Relaxed structures: BaCa2P2

In BaCa2P2, a fraction x of the Ba atoms was replaced by Sr. Every composition used one cell of 10 atoms with 2 of these sites, and the atoms and the lattice relaxed.

BaCa2P2 (P-3m1), relaxed in r2SCAN (VASP):
{"group": "P-3m1", "cell": {"a": 4.771, "c": 7.852}, "sites": [["Ba", "1a", 0, 0, 0], ["Ca", "2d", "1/3", "2/3", 0.6378], ["P", "2d", "1/3", "2/3", 0.2586]]}

BaCa2P2 (started in P-3m1), relaxed in LDA (SIESTA):
{"group": "C2/m", "cell": {"a": 8.084, "b": 4.669, "c": 7.673, "beta": 90.0}, "sites": [["Ba", "2a", 0, 0, 0], ["Ca", "4i", 0.1667, 0.5, 0.3631], ["P", "4i", 0.1667, 0.5, 0.7442]]}

BaSrCa4P4 (C2/m), relaxed in r2SCAN (VASP):
{"group": "C2/m", "cell": {"a": 17.415, "b": 4.742, "c": 8.208, "beta": 118.12}, "sites": [["Ba", "2d", 0, 0.5, 0.5], ["Ca", "4i", 0.1786, 0, 0.5113], ["Ca", "4i", 0.1796, 0.5, 0.0134], ["P", "4i", 0.1258, 0.5, 0.2898], ["P", "4i", 0.1266, 0, 0.7962], ["Sr", "2a", 0, 0, 0]]}

BaSrCa4P4 (C2/m), relaxed in LDA (SIESTA):
{"group": "C2/m", "cell": {"a": 17.002, "b": 4.642, "c": 8.033, "beta": 118.18}, "sites": [["Ba", "2d", 0, 0.5, 0.5], ["Ca", "4i", 0.1789, 0, 0.8464], ["Ca", "4i", 0.18, 0.5, 0.346], ["P", "4i", 0.1242, 0.5, 0.9605], ["P", "4i", 0.1251, 0, 0.4551], ["Sr", "2a", 0, 0, 0]]}

SrCa2P2 (started in P-3m1), relaxed in LDA (SIESTA):
{"group": "C2/m", "cell": {"a": 7.98, "b": 4.609, "c": 7.29, "beta": 90.01}, "sites": [["Ca", "4i", 0.1667, 0.5, 0.3538], ["P", "4i", 0.1667, 0.5, 0.7585], ["Sr", "2a", 0, 0, 0]]}
